Relaxed crystal structures

NbVCo4Zn2 (P4/mmm), relaxed in r2SCAN:
{"group": "P4/mmm", "cell": {"a": 4.162, "c": 5.688}, "sites": [["V", "1a", 0, 0, 0], ["Nb", "1d", 0.5, 0.5, 0.5], ["Zn", "1c", 0.5, 0.5, 0], ["Zn", "1b", 0, 0, 0.5], ["Co", "4i", 0, 0.5, 0.2391]]}

VFeNiZn (F-43m), relaxed in r2SCAN:
{"group": "F-43m", "cell": {"a": 5.745}, "sites": [["V", "4a", 0, 0, 0], ["Zn", "4b", 0.5, 0.5, 0.5], ["Fe", "4c", 0.25, 0.25, 0.25], ["Ni", "4d", 0.75, 0.75, 0.75]]}

VCo5Ni2 (Pmmm), relaxed in r2SCAN:
{"group": "Pmmm", "cell": {"a": 2.486, "b": 3.53, "c": 9.98}, "sites": [["V", "1a", 0, 0, 0], ["Ni", "2t", 0.5, 0.5, 0.1275], ["Co", "2q", 0, 0, 0.2547], ["Co", "2t", 0.5, 0.5, 0.3752], ["Co", "1c", 0, 0, 0.5]]}

VCo5Pt2 (Amm2), relaxed in r2SCAN:
{"group": "Amm2", "cell": {"a": 4.147, "b": 5.22, "c": 9.044}, "sites": [["Pt", "2a", 0, 0, 0], ["V", "2a", 0, 0, 0.509], ["Co", "4d", 0, 0.2641, 0.2468], ["Pt", "2b", 0.5, 0, 0.3363], ["Co", "2b", 0.5, 0, 0.8224], ["Co", "4e", 0.5, 0.2437, 0.592]]}

VCo5PdPt (Amm2), relaxed in r2SCAN:
{"group": "Amm2", "cell": {"a": 4.147, "b": 5.21, "c": 9.041}, "sites": [["Pd", "2a", 0, 0, 0], ["V", "2a", 0, 0, 0.5097], ["Co", "4d", 0, 0.264, 0.2468], ["Pt", "2b", 0.5, 0, 0.337], ["Co", "2b", 0.5, 0, 0.8227], ["Co", "4e", 0.5, 0.2448, 0.5923]]}

VCo5Pt2 (Pmmm), relaxed in r2SCAN:
{"group": "Pmmm", "cell": {"a": 2.638, "b": 3.586, "c": 10.47}, "sites": [["V", "1a", 0, 0, 0], ["Pt", "2t", 0.5, 0.5, 0.1346], ["Co", "2q", 0, 0, 0.2712], ["Co", "2t", 0.5, 0.5, 0.3832], ["Co", "1c", 0, 0, 0.5]]}

VCo5Pt2 (Pmmn), relaxed in r2SCAN:
{"group": "Pmmn", "origin": 2, "cell": {"a": 4.156, "b": 5.221, "c": 9.011}, "sites": [["V", "2a", 0.25, 0.25, 0.0899], ["Pt", "2a", 0.25, 0.25, 0.5826], ["Pt", "2b", 0.25, 0.75, 0.0843], ["Co", "2b", 0.25, 0.75, 0.5926], ["Co", "4e", 0.25, 0.5114, 0.8248], ["Co", "4e", 0.25, 0.4873, 0.3309]]}

V2Co10PdPt3 (Pmm2), relaxed in r2SCAN:
{"group": "Pmm2", "cell": {"a": 4.157, "b": 5.213, "c": 9.01}, "sites": [["V", "1a", 0, 0, 0.0899], ["Pd", "1a", 0, 0, 0.5823], ["Pt", "1b", 0, 0.5, 0.0845], ["Co", "1b", 0, 0.5, 0.5936], ["Co", "2g", 0, 0.2611, 0.8245], ["Co", "2g", 0, 0.2374, 0.3313], ["V", "1d", 0.5, 0.5, 0.9106], ["Pt", "1d", 0.5, 0.5, 0.4187], ["Pt", "1c", 0.5, 0, 0.9149], ["Co", "1c", 0.5, 0, 0.4067], ["Co", "2h", 0.5, 0.239, 0.1753], ["Co", "2h", 0.5, 0.2624, 0.6692]]}
